Relaxed structures from a DFT study of a vacancy of O at the 180° domain wall on (010) in polar orthorhombic (Pca21) Hf0.5Zr0.5O2

They can include metastable forms and reference structures, such as a clean host or a free molecule. Learned potentials proposed many of the starting structures, and made any amorphous part.

The defect with the wall at one place (Hf28O111Zr28), relaxed in r2SCAN+rVV10:
167
Lattice="5.0325 5.3034 0 -5.0325 5.3034 0 0.0008 0.0001 35.5588" pbc="T T T"
O -1.257 1.384 0.215
O -3.789 6.571 0.219
O 1.244 6.571 0.219
O -1.257 6.688 0.215
Hf 0.023 2.83 1.172
Zr -2.494 5.125 1.177
Zr 2.538 5.125 1.177
Hf 0.023 8.134 1.172
O 1.885 3.308 2.14
O 1.885 8.612 2.14
O -0.622 4.595 2.168
O -0.622 9.898 2.168
O -0.612 1.943 2.902
O -3.14 5.962 2.928
O 1.893 5.962 2.928
O -0.612 7.247 2.903
Hf 0.046 0.173 3.894
Hf 0.046 5.476 3.894
Zr -2.47 7.782 3.888
Zr 2.562 7.782 3.888
O -1.207 3.882 4.878
O -3.738 4.069 4.877
O 1.295 4.069 4.877
O -1.207 9.186 4.878
O 1.295 1.417 5.275
O -1.206 6.534 5.273
O 3.826 6.534 5.273
O 1.295 6.721 5.275
Hf 0.044 2.825 6.256
Zr -2.472 5.131 6.262
Zr 2.561 5.131 6.262
Hf 0.044 8.128 6.256
O -3.143 3.313 7.224
O 1.889 3.313 7.224
O -0.615 4.595 7.249
O -0.615 9.899 7.249
O -0.627 1.945 7.983
O -3.152 5.961 8.012
O 1.881 5.961 8.012
O -0.626 7.249 7.983
Hf 0.018 0.181 8.978
Hf 0.017 5.485 8.978
Zr -2.5 7.778 8.973
Zr 2.532 7.778 8.973
O 1.237 3.922 9.933
O -1.264 4.039 9.936
O 3.769 4.039 9.936
O 1.237 9.226 9.933
O 1.265 1.387 10.363
O -1.236 6.574 10.367
O 3.797 6.574 10.366
O 1.265 6.69 10.363
Hf -0.016 2.833 11.319
Zr -2.531 5.128 11.325
Zr 2.501 5.128 11.325
Hf -0.017 8.136 11.319
O -1.876 3.313 12.29
O 0.63 4.596 12.319
O -1.877 8.616 12.29
O 0.63 9.899 12.319
O 0.616 1.944 13.048
O 0.616 7.248 13.048
O -1.889 5.967 13.074
O 3.144 5.967 13.073
Hf -0.048 0.174 14.04
Hf -0.048 5.477 14.041
Zr -2.564 7.787 14.035
Zr 2.468 7.787 14.034
O 1.204 3.878 15.034
O -1.298 4.079 15.035
O 3.735 4.079 15.033
O 1.204 9.182 15.035
O -1.298 1.431 15.417
O -3.829 6.527 15.416
O 1.203 6.528 15.416
O -1.298 6.733 15.419
Hf -0.045 2.823 16.408
Zr -2.562 5.139 16.415
Zr 2.471 5.14 16.414
Hf -0.044 8.125 16.409
O -1.857 3.336 17.406
O 0.646 4.577 17.428
O -1.859 8.638 17.4
O 0.647 9.88 17.429
O 0.644 1.925 18.108
O -1.867 5.986 18.138
O 3.171 5.987 18.132
O 0.642 7.231 18.111
Hf -0.053 0.172 19.123
Hf -0.055 5.47 19.126
Zr -2.567 7.796 19.117
Zr 2.462 7.796 19.124
O 1.195 3.868 20.127
O -1.3 4.094 20.139
O 3.73 4.09 20.121
O 1.199 9.176 20.134
O -1.311 1.435 20.497
O -3.851 6.538 20.508
O 1.193 6.51 20.5
O -1.306 6.748 20.498
Hf -0.051 2.818 21.491
Zr 2.471 5.13 21.501
Zr -2.584 5.168 21.529
Hf -0.042 8.114 21.497
O -1.851 3.337 22.483
O 0.677 4.51 22.549
O -1.843 8.627 22.48
O 0.645 9.901 22.522
O -1.827 5.983 23.233
O 3.199 5.969 23.216
O 0.679 7.207 23.179
Hf -0.048 0.143 24.223
Hf -0.016 5.467 24.228
Zr -2.54 7.777 24.201
Zr 2.521 7.778 24.206
O 1.222 3.86 25.217
O -1.279 4.08 25.215
O 3.753 4.08 25.226
O 1.228 9.154 25.211
O -3.809 6.511 25.514
O -1.282 1.411 25.61
O 1.229 6.512 25.582
O -1.275 6.719 25.603
Hf -0.03 2.817 26.574
Zr -2.548 5.135 26.583
Zr 2.488 5.128 26.602
Hf -0.02 8.113 26.581
O -1.838 3.329 27.574
O 0.665 4.566 27.605
O -1.832 8.629 27.583
O 0.665 9.878 27.594
O 0.677 1.908 28.26
O -1.841 5.974 28.311
O 3.191 5.978 28.319
O 0.67 7.22 28.283
Hf -0.025 0.162 29.298
Hf -0.027 5.467 29.301
Zr -2.542 7.781 29.292
Zr 2.491 7.785 29.294
O 1.221 3.867 30.292
O -1.28 4.075 30.294
O 3.754 4.075 30.294
O 1.221 9.174 30.292
O -1.279 1.422 30.677
O -3.813 6.524 30.671
O 1.221 6.525 30.677
O -1.281 6.724 30.678
Hf -0.032 2.821 31.667
Zr -2.55 5.13 31.674
Zr 2.484 5.129 31.673
Hf -0.032 8.124 31.667
O -1.875 3.311 32.637
O -1.874 8.613 32.637
O 0.63 4.592 32.662
O 0.63 9.895 32.662
O 0.643 1.939 33.391
O -1.866 5.96 33.42
O 3.167 5.961 33.42
O 0.641 7.244 33.393
Hf -0.007 0.178 34.389
Hf -0.007 5.481 34.389
Zr -2.521 7.776 34.383
Zr 2.511 7.776 34.383
O -1.228 3.92 35.344
O -3.76 4.035 35.348
O 1.273 4.035 35.348
O -1.228 9.224 35.344

The defect with the wall at one place (Hf28O111Zr28), relaxed in r2SCAN+rVV10:
167
Lattice="5.0325 5.3034 0 -5.0325 5.3034 0 0.0008 0.0001 35.5588" pbc="T T T"
O -1.201 1.387 0.212
O -3.733 6.575 0.216
O 1.299 6.575 0.216
O -1.201 6.691 0.212
Hf 0.08 2.834 1.169
Zr -2.438 5.128 1.175
Zr 2.594 5.128 1.175
Hf 0.08 8.137 1.169
O -3.092 3.314 2.139
O 1.94 3.314 2.139
O -0.567 4.597 2.168
O -0.567 9.9 2.168
O -0.553 1.945 2.897
O -3.081 5.968 2.922
O 1.952 5.968 2.923
O -0.553 7.248 2.897
Hf 0.111 0.175 3.89
Hf 0.111 5.478 3.891
Zr -2.404 7.788 3.885
Zr 2.628 7.788 3.885
O -1.14 3.879 4.883
O -3.671 4.08 4.883
O 1.361 4.08 4.884
O -1.141 9.183 4.884
O -1.14 1.225 5.266
O -1.14 6.529 5.266
O -3.671 6.735 5.266
O 1.361 6.734 5.268
Hf 0.108 2.824 6.258
Zr -2.407 5.141 6.264
Zr 2.626 5.14 6.265
Hf 0.108 8.126 6.258
O -3.11 3.335 7.249
O 1.921 3.337 7.256
O -0.583 4.578 7.277
O -0.582 9.881 7.278
O -0.581 1.927 7.958
O -3.109 5.988 7.982
O 1.931 5.987 7.987
O -0.579 7.232 7.96
Hf 0.116 0.173 8.973
Hf 0.119 5.471 8.976
Zr -2.399 7.797 8.973
Zr 2.63 7.798 8.968
O -1.132 3.87 9.976
O -3.667 4.091 9.969
O 1.363 4.095 9.988
O -1.136 9.178 9.983
O -1.13 6.511 10.348
O -3.659 6.739 10.347
O 1.369 6.748 10.347
O -1.119 1.237 10.359
Hf 0.114 2.819 11.34
Hf 0.105 8.115 11.347
Zr -2.407 5.131 11.352
Zr 2.646 5.168 11.379
O -3.125 3.323 12.328
O 1.916 3.337 12.332
O -0.612 4.511 12.397
O -0.58 9.902 12.371
O -0.616 7.208 13.028
O -3.133 5.969 13.067
O 1.889 5.983 13.081
Hf 0.111 0.144 14.072
Hf 0.078 5.467 14.078
Zr -2.459 7.779 14.055
Zr 2.602 7.778 14.051
O -1.159 3.861 15.066
O -3.69 4.079 15.073
O 1.341 4.08 15.064
O -1.166 9.155 15.06
O -1.166 6.513 15.432
O 3.871 6.512 15.362
O -3.688 6.714 15.46
O 1.337 6.719 15.452
Hf 0.093 2.817 16.424
Zr 2.611 5.135 16.433
Hf 0.083 8.112 16.431
Zr -2.426 5.128 16.451
O -3.137 3.325 17.431
O 1.902 3.33 17.423
O -0.601 9.879 17.442
O -0.602 4.567 17.454
O -0.614 1.908 18.109
O -0.607 7.221 18.132
O -3.128 5.978 18.169
O 1.903 5.975 18.16
Hf 0.088 0.162 19.148
Zr -2.427 7.786 19.144
Zr 2.605 7.782 19.142
Hf 0.09 5.467 19.151
O -1.158 3.868 20.141
O -3.69 4.076 20.143
O 1.343 4.076 20.143
O -1.158 9.174 20.141
O -1.156 1.221 20.52
O 1.342 1.423 20.526
O -1.158 6.525 20.526
O 1.344 6.725 20.527
Hf 0.095 2.821 21.517
Zr -2.421 5.13 21.523
Zr 2.613 5.131 21.523
Hf 0.095 8.124 21.517
O -3.095 3.31 22.486
O 1.938 3.311 22.486
O -0.567 4.592 22.511
O -0.567 9.896 22.511
O -0.58 1.939 23.24
O -0.578 7.244 23.242
O -3.104 5.961 23.269
O 1.928 5.961 23.269
Hf 0.07 0.178 24.238
Hf 0.07 5.482 24.238
Zr -2.447 7.777 24.233
Zr 2.585 7.777 24.233
O 1.292 3.921 25.194
O -1.209 4.035 25.197
O 3.823 4.036 25.197
O 1.291 9.224 25.194
O -1.181 1.268 25.626
O -1.181 6.572 25.627
O -3.713 6.688 25.622
O 1.319 6.688 25.623
Hf 0.04 2.831 26.58
Zr -2.475 5.125 26.586
Zr 2.557 5.125 26.586
Hf 0.039 8.134 26.58
O -1.822 3.309 27.548
O -1.822 8.613 27.548
O -4.348 4.595 27.576
O 0.685 4.595 27.576
O 0.675 1.944 28.31
O -1.829 5.963 28.336
O 3.203 5.963 28.336
O 0.675 7.247 28.311
Hf 0.017 0.173 29.302
Hf 0.017 5.477 29.302
Zr -2.499 7.782 29.297
Zr 2.533 7.783 29.297
O 1.27 3.883 30.287
O -1.231 4.069 30.285
O 3.801 4.069 30.285
O 1.27 9.186 30.287
O -1.232 1.418 30.683
O -3.763 6.534 30.681
O 1.27 6.534 30.681
O -1.232 6.721 30.683
Hf 0.019 2.825 31.664
Zr -2.498 5.132 31.671
Zr 2.535 5.132 31.671
Hf 0.019 8.129 31.664
O -1.825 3.313 32.632
O -1.825 8.617 32.632
O -4.354 4.596 32.657
O 0.679 4.596 32.657
O 0.691 1.945 33.391
O -1.816 5.962 33.42
O 3.216 5.962 33.42
O 0.691 7.249 33.391
Hf 0.047 0.182 34.386
Hf 0.047 5.486 34.386
Zr -2.468 7.779 34.382
Zr 2.564 7.779 34.382
O -1.173 3.923 35.341
O -3.705 4.04 35.344
O 1.328 4.04 35.344
O -1.173 9.227 35.341

The defect with the wall at one place (Hf28O111Zr28), relaxed in r2SCAN+rVV10:
167
Lattice="5.0325 5.3034 0 -5.0325 5.3034 0 0.0008 0.0001 35.5588" pbc="T T T"
O -1.261 1.386 0.215
O -3.792 6.573 0.219
O 1.24 6.573 0.219
O -1.261 6.689 0.215
Hf 0.019 2.832 1.172
Zr -2.499 5.126 1.178
Zr 2.534 5.126 1.178
Hf 0.019 8.136 1.173
O 1.881 3.31 2.14
O 1.881 8.614 2.14
O -0.626 4.597 2.168
O -0.626 9.9 2.168
O -0.616 1.945 2.903
O -3.144 5.964 2.928
O 1.888 5.964 2.928
O -0.616 7.248 2.903
Hf 0.041 0.174 3.895
Hf 0.041 5.478 3.895
Zr -2.475 7.784 3.889
Zr 2.558 7.784 3.889
O -1.212 3.884 4.879
O -3.743 4.07 4.877
O 1.29 4.07 4.877
O -1.212 9.188 4.878
O 1.29 1.419 5.275
O -1.211 6.536 5.274
O 3.821 6.536 5.273
O 1.29 6.723 5.275
Hf 0.04 2.826 6.256
Zr -2.477 5.133 6.263
Zr 2.556 5.133 6.263
Hf 0.039 8.13 6.256
O 1.885 3.314 7.224
O -0.62 4.598 7.25
O 1.884 8.618 7.224
O -0.619 9.901 7.249
O -0.632 1.947 7.983
O -3.157 5.964 8.012
O 1.875 5.963 8.012
O -0.631 7.251 7.984
Hf 0.012 0.184 8.978
Hf 0.012 5.487 8.979
Zr -2.506 7.781 8.974
Zr 2.526 7.781 8.974
O 1.231 3.924 9.932
O -1.27 4.04 9.938
O 3.764 4.041 9.936
O 1.232 9.228 9.934
O 1.259 1.389 10.363
O -1.242 6.576 10.368
O 3.791 6.578 10.366
O 1.259 6.692 10.363
Hf -0.022 2.836 11.32
Zr -2.537 5.13 11.326
Zr 2.496 5.131 11.325
Hf -0.022 8.139 11.321
O -1.88 3.317 12.295
O 0.625 4.599 12.318
O -1.882 8.618 12.287
O 0.625 9.901 12.319
O 0.613 1.946 13.047
O -1.899 5.969 13.076
O 3.141 5.971 13.07
O 0.61 7.252 13.051
Hf -0.054 0.178 14.038
Hf -0.057 5.476 14.042
Zr -2.568 7.793 14.033
Zr 2.46 7.792 14.039
O 1.197 3.879 15.032
O -1.298 4.086 15.045
O 3.732 4.082 15.026
O 1.201 9.185 15.04
O -1.309 1.43 15.415
O -3.848 6.546 15.428
O 1.196 6.516 15.418
O -1.304 6.741 15.416
Hf -0.049 2.821 16.401
Zr 2.474 5.129 16.411
Zr -2.581 5.167 16.439
Hf -0.039 8.116 16.407
O -1.853 3.337 17.391
O -1.847 8.624 17.386
O 0.641 9.903 17.429
O 0.676 4.511 17.457
O -1.829 5.981 18.145
O 3.195 5.968 18.129
O 0.675 7.211 18.093
Hf -0.047 0.144 19.133
Hf -0.016 5.467 19.139
Zr -2.539 7.778 19.112
Zr 2.522 7.779 19.116
O 1.223 3.86 20.128
O -1.277 4.08 20.126
O 3.754 4.079 20.134
O 1.23 9.155 20.12
O -3.808 6.511 20.422
O -1.281 1.411 20.52
O 1.23 6.512 20.492
O -1.274 6.719 20.513
Hf -0.029 2.816 21.485
Zr -2.547 5.135 21.493
Zr 2.49 5.128 21.512
Hf -0.018 8.112 21.491
O -1.833 3.332 22.487
O 0.671 4.564 22.518
O -1.827 8.631 22.495
O 0.669 9.876 22.506
O 0.68 1.906 23.168
O -1.838 5.976 23.219
O 3.194 5.979 23.227
O 0.673 7.218 23.19
Hf -0.027 0.16 24.208
Hf -0.029 5.465 24.211
Zr -2.544 7.783 24.202
Zr 2.489 7.787 24.205
O 1.22 3.861 25.21
O -1.281 4.082 25.212
O 3.752 4.082 25.213
O 1.22 9.167 25.21
O -1.28 1.431 25.583
O -3.814 6.515 25.576
O 1.22 6.516 25.583
O -1.282 6.733 25.584
Hf -0.029 2.815 26.582
Zr -2.548 5.135 26.589
Zr 2.486 5.134 26.588
Hf -0.03 8.119 26.582
O -1.843 3.328 27.574
O 0.663 4.572 27.601
O -1.843 8.63 27.575
O 0.663 9.875 27.601
O 0.665 1.918 28.28
O -1.842 5.98 28.308
O 3.19 5.98 28.307
O 0.663 7.223 28.283
Hf -0.029 0.165 29.3
Hf -0.029 5.468 29.3
Zr -2.546 7.786 29.294
Zr 2.485 7.786 29.294
O 1.218 3.871 30.294
O -1.284 4.077 30.292
O 3.749 4.077 30.292
O 1.218 9.175 30.294
O -1.284 1.422 30.676
O -3.816 6.525 30.675
O 1.217 6.525 30.676
O -1.284 6.726 30.677
Hf -0.036 2.822 31.668
Zr -2.553 5.131 31.674
Zr 2.48 5.131 31.674
Hf -0.036 8.125 31.668
O -1.878 3.311 32.636
O -1.878 8.615 32.636
O 0.626 4.593 32.662
O 0.626 9.897 32.662
O 0.638 1.941 33.391
O -1.869 5.962 33.42
O 3.163 5.962 33.42
O 0.638 7.245 33.392
Hf -0.011 0.179 34.389
Hf -0.011 5.483 34.389
Zr -2.526 7.778 34.384
Zr 2.507 7.778 34.384
O -1.232 3.922 35.344
O -3.764 4.037 35.348
O 1.269 4.037 35.348
O -1.232 9.225 35.344

The defect with the wall at one place (Hf28O111Zr28), relaxed in r2SCAN+rVV10:
167
Lattice="5.0325 5.3034 0 -5.0325 5.3034 0 0.0008 0.0001 35.5588" pbc="T T T"
O -1.261 1.386 0.215
O -3.793 6.574 0.218
O 1.24 6.574 0.219
O -1.261 6.689 0.215
Hf 0.019 2.832 1.173
Zr -2.499 5.127 1.179
Zr 2.534 5.127 1.179
Hf 0.019 8.135 1.173
O 1.877 3.312 2.143
O 1.877 8.616 2.143
O -0.629 4.595 2.172
O -0.629 9.898 2.172
O -0.618 1.944 2.901
O -3.146 5.966 2.927
O 1.887 5.966 2.927
O -0.618 7.248 2.901
Hf 0.044 0.174 3.895
Hf 0.044 5.477 3.895
Zr -2.472 7.786 3.889
Zr 2.56 7.786 3.889
O -1.21 3.879 4.888
O -3.74 4.078 4.886
O 1.292 4.077 4.886
O -1.209 9.182 4.887
O 1.292 1.429 5.272
O -1.209 6.528 5.27
O 3.823 6.528 5.271
O 1.292 6.732 5.272
Hf 0.038 2.822 6.262
Zr -2.478 5.139 6.269
Zr 2.555 5.139 6.269
Hf 0.038 8.126 6.262
O 1.854 3.332 7.253
O -0.652 4.579 7.279
O 1.854 8.636 7.252
O -0.651 9.883 7.279
O -0.652 1.928 7.966
O -3.179 5.984 7.993
O 1.853 5.984 7.992
O -0.653 7.232 7.965
Hf 0.035 0.172 8.981
Hf 0.034 5.476 8.981
Zr -2.481 7.791 8.976
Zr 2.552 7.791 8.975
O -1.216 3.879 9.975
O -3.745 4.082 9.973
O 1.286 4.082 9.972
O -1.214 9.181 9.973
O 1.288 1.427 10.361
O -1.214 6.531 10.357
O 3.819 6.532 10.356
O 1.287 6.732 10.357
Hf 0.037 2.828 11.348
Hf 0.038 8.131 11.348
Zr -2.479 5.137 11.357
Zr 2.553 5.139 11.354
O 1.879 3.319 12.317
O -0.629 4.598 12.343
O 1.877 8.623 12.32
O -0.625 9.904 12.341
O -0.64 1.947 13.072
O -3.163 5.968 13.111
O 1.865 5.971 13.097
O -0.642 7.251 13.07
Hf 0.008 0.183 14.067
Hf 0.005 5.489 14.069
Zr -2.509 7.786 14.065
Zr 2.522 7.783 14.068
O 1.225 3.932 15.019
O -1.269 4.044 15.038
O 3.762 4.04 15.02
O 1.229 9.229 15.029
O 1.244 1.406 15.469
O -1.246 6.582 15.457
O 3.784 6.571 15.454
O 1.255 6.684 15.452
Hf -0.032 2.838 16.4
Zr 2.499 5.116 16.41
Zr -2.555 5.154 16.437
Hf -0.017 8.129 16.41
O -1.89 3.312 17.362
O 0.645 4.537 17.432
O -1.879 8.598 17.36
O 0.614 9.926 17.407
O 0.634 7.234 18.125
O 3.15 5.939 18.165
O -1.866 5.959 18.174
Hf -0.051 0.151 19.135
Hf -0.016 5.473 19.143
Zr -2.53 7.775 19.123
Zr 2.525 7.771 19.12
O 1.228 3.87 20.119
O -1.273 4.07 20.121
O 3.759 4.068 20.128
O 1.234 9.165 20.116
O -3.805 6.521 20.426
O -1.276 1.401 20.531
O 1.235 6.52 20.501
O -1.268 6.71 20.524
Hf -0.024 2.818 21.481
Zr -2.543 5.133 21.491
Zr 2.495 5.126 21.511
Hf -0.01 8.113 21.491
O -1.834 3.33 22.484
O 0.671 4.566 22.514
O -1.827 8.629 22.491
O 0.669 9.878 22.503
O 0.677 1.908 23.168
O -1.84 5.973 23.221
O 3.191 5.976 23.23
O 0.671 7.221 23.193
Hf -0.026 0.161 24.208
Hf -0.028 5.465 24.21
Zr -2.542 7.782 24.2
Zr 2.491 7.786 24.205
O 1.221 3.862 25.208
O -1.28 4.081 25.211
O 3.754 4.08 25.211
O 1.221 9.168 25.208
O -1.278 1.43 25.583
O -3.813 6.516 25.576
O 1.221 6.517 25.583
O -1.28 6.732 25.583
Hf -0.027 2.816 26.582
Zr -2.546 5.135 26.588
Zr 2.488 5.133 26.587
Hf -0.028 8.119 26.581
O -1.842 3.328 27.573
O 0.664 4.572 27.6
O -1.842 8.63 27.574
O 0.664 9.875 27.599
O 0.665 1.918 28.28
O -1.842 5.98 28.308
O 3.191 5.98 28.307
O 0.663 7.223 28.282
Hf -0.029 0.165 29.299
Hf -0.028 5.468 29.299
Zr -2.546 7.786 29.294
Zr 2.486 7.786 29.293
O 1.219 3.871 30.293
O -1.283 4.077 30.292
O 3.749 4.077 30.292
O 1.218 9.175 30.293
O -1.284 1.423 30.675
O -3.815 6.525 30.675
O 1.218 6.525 30.676
O -1.283 6.726 30.676
Hf -0.036 2.822 31.667
Zr -2.552 5.131 31.674
Zr 2.481 5.131 31.674
Hf -0.035 8.126 31.667
O -1.878 3.312 32.636
O -1.878 8.615 32.636
O 0.626 4.593 32.662
O 0.627 9.897 32.662
O 0.638 1.941 33.391
O -1.869 5.962 33.42
O 3.163 5.962 33.42
O 0.638 7.245 33.391
Hf -0.01 0.179 34.389
Hf -0.01 5.483 34.389
Zr -2.525 7.778 34.384
Zr 2.507 7.778 34.384
O -1.232 3.922 35.345
O -3.763 4.037 35.348
O 1.269 4.037 35.348
O -1.232 9.226 35.345

The defect with the wall at one place (Hf28O111Zr28), relaxed in r2SCAN+rVV10:
167
Lattice="5.0325 5.3034 0 -5.0325 5.3034 0 0.0008 0.0001 35.5588" pbc="T T T"
O -1.206 1.386 0.211
O -3.738 6.573 0.215
O 1.294 6.573 0.215
O -1.206 6.689 0.211
Hf 0.075 2.832 1.168
Zr -2.443 5.127 1.173
Zr 2.59 5.127 1.173
Hf 0.075 8.135 1.168
O -3.097 3.312 2.138
O 1.935 3.312 2.138
O -0.571 4.595 2.167
O -0.571 9.898 2.167
O -0.557 1.943 2.896
O -3.085 5.966 2.922
O 1.948 5.966 2.922
O -0.557 7.247 2.896
Hf 0.107 0.173 3.889
Hf 0.107 5.476 3.889
Zr -2.408 7.786 3.883
Zr 2.624 7.786 3.883
O -1.144 3.877 4.883
O -3.675 4.078 4.882
O 1.357 4.078 4.881
O -1.144 9.181 4.883
O -1.144 1.224 5.265
O -1.144 6.527 5.265
O -3.675 6.732 5.266
O 1.358 6.732 5.266
Hf 0.105 2.822 6.256
Zr -2.41 5.138 6.263
Zr 2.622 5.138 6.263
Hf 0.105 8.125 6.256
O -3.112 3.333 7.249
O 1.92 3.333 7.249
O -0.585 4.577 7.276
O -0.586 9.88 7.277
O -0.582 1.925 7.957
O -3.108 5.985 7.984
O 1.924 5.985 7.985
O -0.582 7.229 7.958
Hf 0.112 0.17 8.974
Hf 0.112 5.473 8.974
Zr -2.403 7.793 8.968
Zr 2.629 7.792 8.968
O -1.136 3.871 9.974
O -3.668 4.088 9.974
O 1.366 4.088 9.976
O -1.136 9.175 9.976
O -1.135 1.22 10.347
O -1.135 6.524 10.347
O -3.666 6.741 10.347
O 1.366 6.739 10.348
Hf 0.114 2.823 11.346
Hf 0.114 8.126 11.346
Zr -2.401 5.142 11.352
Zr 2.631 5.141 11.353
O -3.104 3.335 12.336
O 1.927 3.336 12.343
O -0.576 4.581 12.362
O -0.577 9.882 12.365
O -0.58 1.927 13.045
O -0.577 7.232 13.049
O -3.106 5.989 13.07
O 1.933 5.987 13.075
Hf 0.116 0.175 14.061
Hf 0.118 5.473 14.064
Zr -2.398 7.796 14.061
Zr 2.629 7.796 14.056
O -3.666 4.084 15.05
O -1.131 3.88 15.051
O 1.365 4.088 15.068
O -1.135 9.185 15.063
O -1.128 6.522 15.442
O -3.657 6.73 15.438
O 1.37 6.737 15.439
O -1.119 1.248 15.45
Hf 0.122 2.829 16.419
Zr -2.402 5.126 16.434
Hf 0.112 8.121 16.429
Zr 2.653 5.163 16.462
O -3.08 3.3 17.384
O 1.954 3.322 17.389
O -0.54 9.922 17.428
O -0.57 4.538 17.45
O -0.587 7.233 18.138
O -3.101 5.938 18.183
O 1.921 5.964 18.195
Zr -2.491 7.768 19.139
Zr 2.565 7.772 19.147
Hf 0.083 0.164 19.16
Hf 0.052 5.486 19.164
O 1.282 3.926 20.113
O -1.217 4.037 20.113
O 3.812 4.028 20.108
O 1.284 9.223 20.114
O -1.191 1.273 20.472
O -1.2 6.573 20.535
O -3.725 6.675 20.551
O 1.302 6.676 20.551
Hf 0.03 2.83 21.485
Zr -2.484 5.119 21.505
Zr 2.55 5.121 21.485
Hf 0.021 8.127 21.494
O -1.824 3.302 22.46
O 0.682 4.586 22.492
O -1.83 8.611 22.464
O 0.679 9.888 22.493
O 0.667 1.939 23.217
O -1.837 5.958 23.248
O 3.203 5.967 23.227
O 0.663 7.242 23.224
Hf 0.004 0.17 24.21
Hf 0.006 5.47 24.212
Zr -2.514 7.781 24.207
Zr 2.519 7.78 24.206
O 1.257 3.872 25.206
O -1.244 4.071 25.203
O 3.787 4.073 25.202
O 1.258 9.176 25.205
O -1.246 1.422 25.585
O -3.776 6.522 25.588
O 1.258 6.52 25.587
O -1.244 6.726 25.591
Hf 0.009 2.815 26.579
Zr -2.507 5.133 26.585
Zr 2.526 5.132 26.586
Hf 0.01 8.12 26.578
O -1.807 3.326 27.569
O -4.334 4.573 27.596
O 0.699 4.572 27.596
O -1.806 8.629 27.569
O 0.7 1.922 28.282
O -1.806 5.977 28.309
O 3.228 5.978 28.308
O 0.7 7.225 28.281
Hf 0.013 0.166 29.297
Hf 0.013 5.469 29.297
Zr -2.504 7.784 29.291
Zr 2.528 7.785 29.291
O 1.263 3.872 30.29
O -1.239 4.075 30.289
O 3.794 4.075 30.288
O 1.263 9.176 30.29
O -1.24 1.422 30.674
O -3.771 6.526 30.673
O 1.262 6.526 30.673
O -1.24 6.725 30.674
Hf 0.011 2.822 31.664
Zr -2.506 5.131 31.67
Zr 2.527 5.131 31.67
Hf 0.011 8.125 31.664
O -1.83 3.312 32.633
O -1.83 8.615 32.633
O -4.358 4.593 32.658
O 0.675 4.593 32.658
O 0.688 1.942 33.388
O -1.819 5.962 33.417
O 3.214 5.962 33.417
O 0.688 7.245 33.388
Hf 0.042 0.179 34.385
Hf 0.042 5.483 34.385
Zr -2.473 7.777 34.38
Zr 2.56 7.777 34.38
O -1.178 3.921 35.341
O -3.709 4.037 35.344
O 1.323 4.037 35.344
O -1.178 9.225 35.341
